Relaxed structures: amorphous Al39Si35B26 oxynitride with 50% N

A learned potential made each cell by melting and quenching, and DFT then relaxed it at 0 K.

A cell of the glass, with its volume free (Al17B11N28O28Si14), relaxed in r2SCAN+rVV10:
98
Lattice="10.4714 0 0 0 10.4714 0 0 0 10.4714" pbc="T T T"
B 2.629 2.225 0.071
N 3.162 5.629 0.053
N 5.801 5.629 0.154
N 3.865 2.915 0.367
O 1.498 7.611 0.6
B 4.51 5.392 0.679
Al 0.031 1.261 0.756
B 8.512 7.457 0.76
O 1.493 2.448 0.856
O 0.409 5.08 0.994
Si 1.795 5.986 1.06
O 9.573 8.185 1.215
O 8.279 6.241 1.373
N 0.901 10.317 1.535
Si 0.562 8.664 1.597
O 9.303 1.945 1.83
Al 6.702 5.379 1.839
N 5.877 8.382 1.832
Si 4.542 3.105 1.886
N 4.823 4.791 2.014
O 5.838 2.22 2.098
B 6.698 9.404 2.071
Al 1.544 3.737 2.246
Al 7.573 2.153 2.313
O 7.854 4.048 2.313
Al 9.447 5.04 2.304
N 7.581 10.378 2.342
N 2.106 5.604 2.699
N 3.206 3.024 3.042
O 0.076 3.677 3.171
N 1.056 8.514 3.228
Si 5.499 7.708 3.313
Si 1.094 10.23 3.252
Al 3.744 5.125 3.425
O 6.351 6.185 3.527
O 9.681 6.135 3.716
Si 8.359 0.04 3.839
O 10.095 0.415 3.829
Al 9.756 2.244 3.796
N 3.951 7.129 3.76
Al 2.051 7.185 3.839
N 2.132 0.637 4.236
N 7.999 1.767 4.175
Si 3.361 1.856 4.282
O 5.942 8.675 4.498
N 4.925 1.526 4.937
N 8.293 9.427 5.093
N 4.211 4.931 5.247
Al 6.207 5.369 5.269
Si 9.34 6.039 5.273
Al 6.654 1.914 5.422
Si 3.963 6.691 5.439
O 0.265 2.487 5.492
O 9.501 4.424 5.645
O 7.759 6.355 5.6
N 2.333 6.991 5.703
Al 7.092 8.115 5.679
Al 1.394 1.156 5.9
B 0.201 3.813 5.86
N 2.946 2.235 6.024
O 6.637 3.709 6.137
B 4.195 1.381 6.181
N 5.418 6.987 6.276
O 1.327 4.543 6.368
Al 3.14 3.999 6.497
N 10.216 6.841 6.484
Si 8.243 10.138 6.639
Si 1.3 6.305 6.822
O 9.711 0.3 6.903
N 6.931 0.76 6.858
N 4.43 0.546 7.313
O 1.68 0.19 7.366
N 7.867 8.606 7.493
B 5.702 6.617 7.574
B 5.843 0.358 7.73
Si 6.795 3.818 7.838
Al 9.371 7.569 7.962
N 6.304 5.455 8.12
Si 3.064 0.252 8.342
N 3.429 4.328 8.317
Al 0.139 10.397 8.32
N 1.946 6.392 8.421
O 5.649 2.852 8.541
N 8.33 3.691 8.468
B 8.843 4.868 8.732
O 0.174 8.633 8.7
O 5.546 7.398 8.793
O 9.276 6.058 8.938
B 2.857 5.434 9.046
Al 6.811 8.724 9.043
O 6.012 10.227 8.951
Si 4.129 2.978 9.139
O 2.894 9.33 9.136
N 2.887 1.69 9.209
Al 1.768 8.023 9.264
B 5.987 6.095 9.36
O 10.242 0.921 9.603
O 7.805 7.946 10.194

A cell of the glass, with its volume free (Al16B11N29O29Si16), relaxed in r2SCAN+rVV10:
101
Lattice="10.7003 0 0 0 10.7003 0 0 0 10.7003" pbc="T T T"
O 9.172 2.805 0.044
O 10.061 0.117 0.155
O 4.535 1.069 0.184
N 5.808 4.513 0.166
N 5.541 7.343 0.411
B 8.907 6.736 0.525
O 4.038 9.345 0.615
Al 1.141 10.276 0.697
N 7.17 1.206 0.836
N 7.522 6.299 1.029
Al 9.003 1.418 1.077
Al 3.876 6.639 1.095
B 6.751 7.662 1.247
Si 3.91 0.108 1.312
N 9.674 7.444 1.487
B 5.565 4.344 1.662
N 7.282 8.86 1.706
O 2.588 7.491 1.834
Al 9.223 9.155 1.807
N 2.357 0.412 1.853
B 7.855 5.198 2.037
Al 6.847 10.6 2.101
O 4.802 5.58 2.156
N 0.464 9.379 2.24
O 4.638 3.266 2.293
N 6.878 4.248 2.411
N 9.224 5.082 2.505
O 8.717 0.005 2.593
O 5.041 0.253 2.589
O 9.569 2.296 2.632
Si 1.504 8.049 2.867
Si 9.736 6.642 2.985
O 2.452 4.828 3.105
Si 1.468 10.505 3.237
Al 4.735 1.878 3.426
Al 4.085 4.571 3.409
Si 9.615 3.739 3.486
N 0.632 6.733 3.539
B 7.09 3.436 3.586
Al 9.557 0.911 3.878
N 6.359 2.279 4.09
Si 1.335 5.305 4.116
N 2.146 9.154 4.06
N 0.611 0.871 4.167
N 0.377 3.914 4.347
O 8.889 7.083 4.34
N 8.263 3.618 4.481
N 3.289 2.1 4.568
Al 1.445 2.396 4.657
O 4.602 5.126 4.959
O 8.523 0.983 5.25
Si 7.554 2.27 5.324
O 3.907 7.758 5.292
O 2.059 5.802 5.551
Si 2.856 8.993 5.582
Si 3.798 6.188 5.818
Al 9.037 6.55 5.97
Si 3.334 1.395 6.115
O 3.359 10.461 6.091
O 1.695 1.994 6.589
N 7.137 2.897 6.818
O 1.948 8.496 6.901
N 7.854 5.682 6.985
O 10.453 6.777 7.012
O 4.554 1.798 7.067
Al 1.606 6.671 7.175
O 5.695 6.997 7.246
Si 8.335 3.997 7.409
N 9.969 3.372 7.451
N 3.453 6.278 7.454
Si 0.34 2.093 7.654
Si 5.727 2.704 7.783
B 6.721 6.277 7.803
B 4.453 7.186 7.926
O 10.376 0.631 7.954
O 5.108 4.142 8.153
Al 10.287 7.335 8.801
N 4.157 8.265 8.833
Al 2.351 8.637 8.783
O 9.714 8.971 8.832
N 8.277 4.251 9.111
N 1.392 7.032 9.088
N 6.372 2.006 9.17
O 0.896 2.387 9.207
N 6.861 6.246 9.225
Si 10.554 10.284 9.195
B 8.163 5.651 9.328
Al 10.088 3.755 9.485
O 3.094 3.144 9.741
B 1.804 3.412 9.652
Al 4.323 4.36 9.694
N 1.455 9.95 9.652
N 1.054 4.627 9.827
B 1.826 5.838 9.8
O 6.128 9.941 9.849
N 9.258 6.37 9.92
Si 5.058 8.756 10.153
Si 6.053 0.839 10.276
Al 7.322 3.133 10.299
O 3.201 5.766 10.344
B 6.344 6 10.601

A cell of the glass, with its volume free (Al17B11N28O28Si14), relaxed in r2SCAN+rVV10:
98
Lattice="10.2382 0 0 0 10.2382 0 0 0 10.2382" pbc="T T T"
N 2.071 6.3 0.314
Si 9.359 2.08 0.422
N 9.554 5.615 0.359
Si 6.328 2.253 0.554
N 9.306 0.424 0.789
N 2.661 2.615 1.176
Al 4.108 3.925 1.205
Si 2.13 9.34 1.295
N 3.558 0.18 1.436
O 6.34 0.883 1.417
B 10.025 4.668 1.375
Si 5.209 9.855 1.407
O 5.726 3.393 1.479
N 9.642 3.247 1.706
B 3.186 1.491 1.97
B 9.817 0.178 2.114
Al 2.226 6.264 2.126
O 0.878 5.011 2.249
N 1.015 -0.001 2.293
N 2.164 8.04 2.527
N 3.424 4.838 2.711
Al 1.957 3.484 2.773
N 5.776 9.223 2.839
N 8.9 0.178 3.204
B 9.618 3.064 3.22
O 3.352 1.906 3.278
Al 7.016 0.248 3.481
Si 1.598 9.291 3.627
B 4.388 4.648 3.75
O 5.805 4.97 3.838
O 0.675 2.983 3.916
Al 4.571 8.748 4.079
O 6.04 1.747 4.184
N 8.597 3.126 4.163
O 3.041 9.721 4.308
O 4.562 7.058 4.386
Al 6.841 3.338 4.501
B 9.245 9.852 4.46
Al 4.211 1.056 4.672
O 4.125 3.909 4.849
N 0.374 9.331 4.812
O 7.289 6.934 4.889
Si 5.834 6.238 5.014
N 8.014 9.68 5.261
O 5.164 9.867 5.347
Al 9.825 3.285 5.594
Si 7.942 8.08 5.904
O 6.861 4.277 6.009
N 10.003 5.107 6.042
N 3.293 1.74 6.136
Si 3.4 3.413 6.192
N 1.963 7.157 6.197
O 2.187 4.424 6.304
Si 0.665 8.423 6.271
N 9.464 7.524 6.39
Al 6.54 10.046 6.432
Si 1.219 5.639 6.683
B 9.215 6.12 6.702
N 5.201 6.377 6.666
O 0.536 2.157 6.858
Si 3.529 7.223 6.971
O 6.09 1.341 7.129
N 6.789 8.363 7.115
Al 1.911 0.91 7.171
N 8.604 2.885 7.475
O 4.401 3.635 7.469
Si 7.635 4.306 7.466
B 5.992 7.313 7.51
O 3.85 8.645 7.62
N 1.018 9.491 7.558
N 8.283 5.849 7.741
Al 4.539 1.872 7.904
B 9.919 2.45 7.985
O 3.42 6.057 8.144
Al 5.059 5.119 8.348
O 0.986 5.91 8.34
Al 7.332 1.735 8.391
O 8.013 0.165 8.558
N 3.049 1.085 8.682
O 6.548 4.27 8.662
O 5.779 6.975 8.881
B 0.926 8.923 8.906
O 2.205 3.833 8.984
Al 3.579 9.567 9.141
N 0.145 2.247 9.308
O 5.593 1.916 9.4
Si 2.679 5.283 9.389
Al 8.417 6.595 9.416
N 9.985 8.033 9.405
Al 2.01 2.278 9.681
B 6.093 8.067 9.764
Al 8.701 9.437 9.802
Si 0.564 6.567 9.861
N 1.957 9.078 9.885
O 4.231 4.888 10.001
O 7.818 2.477 10.126
O 7.458 8.007 10.114
N 5.146 9.023 10.136

A cell of the glass, with its volume free (Al16B11N29O29Si16), relaxed in r2SCAN+rVV10:
101
Lattice="10.3561 0 0 0 10.3561 0 0 0 10.3561" pbc="T T T"
O 1.51 6.592 0.093
N 7.261 4.961 0.229
O 10.028 4.724 0.324
N 6.678 7.903 0.262
N 2.86 3.813 0.45
Si 4.451 4.348 0.48
N 4.383 6.105 0.631
Si 7.001 3.405 0.766
Al 1.241 4.071 1.306
N 5.456 3.271 1.479
Al 8.664 5.113 1.495
N 4.602 9.13 1.54
Si 1.311 7.097 1.644
O 0.226 8.244 1.707
Si 4.283 7.323 1.911
N 8.221 3.344 1.959
Si 7.15 7.779 2.005
B 4.203 10.287 2.089
O 8.321 6.649 2.172
O 0.764 5.609 2.336
O 9.887 0.589 2.491
N 2.735 7.399 2.54
N 4.007 1.145 2.593
N 7.641 9.274 2.592
Al 9.498 9.27 2.596
N 5.722 7.125 2.831
Si 5.289 2.286 2.909
O 1.749 3.491 2.962
B 0.185 1.248 3.48
Si 8.141 2.678 3.519
N 6.767 1.639 3.694
O 1.463 0.982 3.806
Al 2.718 2.18 3.785
Al 1.467 5.052 3.95
Al 6.931 10.029 4.15
N 9.682 2.239 4.167
O 3.206 5.382 4.21
N 4.615 2.945 4.338
O 9.849 8.756 4.322
Al 2.902 7.205 4.424
Si 5.819 7.225 4.532
N 8.331 4.028 4.735
B 9.678 3.479 4.875
O 7.084 8.165 4.92
O 6.16 5.62 5.024
N 1.174 6.734 5.041
O 2.321 9.042 5.003
O 5.336 0.02 5.13
Al 4.471 4.621 5.107
N 4.432 7.659 5.286
Si 0.835 8.425 5.257
Al 5.646 1.776 5.495
N 0.448 4.196 5.494
O 2.416 2.634 5.594
Si 7.57 5.09 5.814
Al 8.666 8.438 5.761
Al 3.978 9.335 5.818
O 8.045 10.201 5.769
B 1.366 3.29 6.143
N 8.703 6.369 6.304
Al 0.268 5.929 6.421
O 7.307 1.882 6.643
N 0.03 8.634 6.725
B 7.724 0.582 6.871
N 4.115 4.517 6.864
O 4.795 1.885 7.09
N 6.889 4.405 7.218
Al 3.341 2.94 7.285
O 1.478 3.181 7.526
N 3.593 9.864 7.508
B 8.375 6.91 7.627
O 7.868 8.234 7.593
Si 5.371 4.831 7.901
O 0.278 0.725 8
Al 7.677 3.029 7.994
Si 0.387 9.467 8.15
N 7.702 0.19 8.272
N 0.608 5.733 8.261
Al 4.406 0.814 8.439
O 9.35 3.489 8.461
B 8.316 9.236 8.489
Al 0.395 2.295 8.619
O 2.902 6.316 8.563
N 5.633 6.382 8.577
B 3.093 9.075 8.563
N 8.45 6.285 8.876
O 1.749 8.954 8.875
O 3.187 2.033 9.028
Si 9.663 5.095 9.112
B 1.647 6.258 9.106
O 9.467 9.081 9.167
B 6.895 0.885 9.311
O 5.049 3.975 9.319
Si 4.193 6.808 9.403
N 4.067 8.469 9.493
O 7.23 2.264 9.626
Si 6.929 6.393 9.728
N 5.686 0.336 9.767
B 2.474 2.708 10.039
O 1.095 2.462 10.22
Si 5.404 9.107 10.344

A cell of the glass, with its volume free (Al17B11N28O28Si14), relaxed in r2SCAN+rVV10:
98
Lattice="10.0334 0 0 0 10.0334 0 0 0 10.0334" pbc="T T T"
Al 7.4 9.433 0.076
B 1.887 1.435 0.159
Al 6.179 2.16 0.253
Si 8.93 2.354 0.285
N 1.558 4.432 0.411
O 0.009 8.457 0.516
Si 4.143 8.129 0.641
N 9.241 5.503 0.774
N 7.539 3.131 0.891
Al 3.387 3.669 0.948
N 2.67 7.241 0.87
N 6.266 0.464 1.004
Al 1.644 8.818 1.142
B 0.537 4.994 1.197
O 7.562 7.99 1.166
Al 9.157 7.269 1.405
N 2.412 1.94 1.464
N 9.888 2.212 1.71
Al 7.728 4.689 1.814
B 5.382 0.106 2.002
N 5.039 8.559 2.153
B 3.127 0.856 2.303
B 1.202 2.199 2.265
N 3.864 4.7 2.379
Al 2.701 6.073 2.38
Si 6.501 7.617 2.413
O 0.987 5.281 2.503
N 6.47 5.917 2.452
N 2.455 9.691 2.509
N 4.529 1.036 2.819
N 9.515 7.156 3.211
Si 9.425 2.633 3.348
Si 5.226 5.002 3.314
Al 3.634 8.708 3.532
N 8.746 4.325 3.585
O 7.251 8.48 3.622
N 1.065 2.504 3.654
N 5.892 3.471 3.791
Si 10.01 5.623 3.841
N 2.79 7.149 3.764
N 8.201 1.935 4.241
Si 4.795 2.139 4.174
Si 8.643 8.022 4.355
Si 7.426 3.445 4.63
O 3.306 2.575 4.653
O 5.141 5.863 4.719
B 1.909 2.249 4.844
O 4.487 9.065 4.981
O 9.407 9.475 5.017
N 0.993 5.581 5.195
O 1.811 0.773 5.262
Si 2.227 6.809 5.266
Al 7.984 0.651 5.474
N 5.655 1.441 5.616
O 8.43 7.09 5.613
O 1.498 8.175 5.849
Si 0.888 9.63 5.845
B 4.835 6.398 5.933
Si 5.374 9.805 6.046
O 1.268 2.891 6.133
O 6.982 9.296 6.058
N 7.231 3.716 6.28
O 3.49 6.524 6.325
Al 0.73 4.572 6.701
N 5.921 6.733 6.897
O 8.5 1.159 7.037
Si 6.03 2.591 6.95
Al 7.737 7.832 7.04
Al 1.891 1.678 7.302
O 0.844 0.177 7.411
Al 6.446 5.023 7.393
O 3.523 1.378 7.497
N 5.048 3.822 7.592
O 4.889 9.365 7.555
N 9.567 5.721 7.735
O 9.443 8.164 7.884
B 0.186 6.975 8
O 1.77 4.438 8.117
B 7.864 1.15 8.214
Al 5.481 7.85 8.261
N 6.479 1.575 8.36
O 1.452 7.114 8.483
O 7.102 8.5 8.625
Al 4.501 0.776 8.761
B 4.473 3.74 8.876
O 7.259 5.179 8.942
Al 0.067 9.549 8.938
O 1.659 2.269 9.119
N 9.618 3.422 9.116
Si 8.839 4.957 9.066
B 1.098 3.69 9.187
Al 2.408 5.842 9.299
N 8.657 0.735 9.463
O 3.892 4.852 9.505
N 4.468 2.596 9.832
O 5.051 7.2 9.762
O 3.923 9.559 9.926
O 1.469 0.163 9.982

A cell of the glass, with its volume free (Al16B11N29O29Si16), relaxed in r2SCAN+rVV10:
101
Lattice="10.4409 0 0 0 10.4409 0 0 0 10.4409" pbc="T T T"
O 5.445 6.394 0.024
N 2.799 6.627 0.038
O 6.588 2.636 0.094
O 10.22 5.956 0.109
Si 4.089 5.491 0.229
Al 10.197 1.729 0.336
Si 5.867 7.95 0.254
N 4.439 8.809 0.453
N 1.526 2.54 0.574
O 0.858 8.404 0.628
Al 1.222 6.64 1.018
O 4.498 4.538 1.492
Al 9.227 5.422 1.534
O 2.594 0.384 1.616
O 5.191 0.951 1.573
Al 6.785 1.479 1.566
N 6.83 8.111 1.638
N 7.875 10.438 1.586
B 2.141 1.711 1.669
N 7.444 5.595 1.726
N 10.387 0.527 1.841
Al 1.256 9.611 1.767
Si 1.062 3.649 1.919
N 9.757 3.604 1.884
O 1.652 5.102 1.871
Al 4.261 10.011 1.882
B 9.166 10.21 2.123
Al 6.094 4.452 2.177
B 7.158 6.884 2.31
B 7.118 9.361 2.294
O 10.175 6.692 2.499
N 1.839 2.422 2.919
N 7.086 2.758 2.891
N 9.292 9.233 3.229
Si 8.759 3.179 3.256
N 1.524 8.564 3.278
Al 0.452 1.171 3.594
Si 10.389 7.911 3.594
O 7.227 6.954 3.678
N 4.175 9.518 3.747
N 6.892 9.596 3.732
N 5.796 4.63 4.034
O 9.506 2.05 4.099
O 8.688 4.632 4.115
B 8.232 9.567 4.19
O 4.555 2.183 4.259
Si 5.955 2.958 4.335
Si 7.162 5.491 4.4
Si 2.598 9.329 4.386
Al 2.851 2.147 4.549
N 1.777 0.45 4.735
Si 5.548 9.405 4.825
N 10.01 7.391 5.2
O 8.651 9.799 5.469
N 2.243 3.566 5.643
Al 9.409 5.657 5.579
O 6.813 2.651 5.726
O 2.752 8.492 5.814
B 2.841 4.752 5.874
N 7.646 5.851 5.93
N 5.407 7.879 5.874
O 5.875 0.047 5.985
Si 9.468 8.628 6.234
N 3.429 5.82 6.419
Al 1.13 0.418 6.527
O 10.357 4.599 6.456
O 0.232 1.897 6.622
Si 6.673 6.99 6.635
Si 3.828 7.524 6.565
Si 0.862 3.363 6.792
B 6.164 2.906 6.912
O 4.983 3.553 6.903
O 8.01 8.055 7.117
O 0.191 9.403 7.086
O 2.646 0.764 7.277
Al 6.384 0.371 7.618
Al 4.516 5.009 7.748
N 6.021 6.039 7.916
N 6.512 2.282 8.224
O 3.848 7.633 8.197
O 1.404 3.558 8.292
N 8.072 10.348 8.36
O 4.946 10.324 8.462
Si 3.386 0.23 8.592
B 7.118 5.79 8.676
Si 8.136 8.702 8.714
B 9.005 0.751 9.013
N 8.308 5.74 9.155
N 9.556 7.941 9.196
N 2.366 9.461 9.26
B 7.442 2.419 9.392
N 4.027 4.262 9.405
O 6.738 8.325 9.376
Al 0.562 9.099 9.373
O 10.272 0.308 9.517
O 3.585 1.7 9.459
Al 5.091 2.666 9.468
Al 2.482 3.127 9.5
N 8.783 2.062 9.581
B 9.373 6.549 9.582
Si 3.331 8.119 9.737
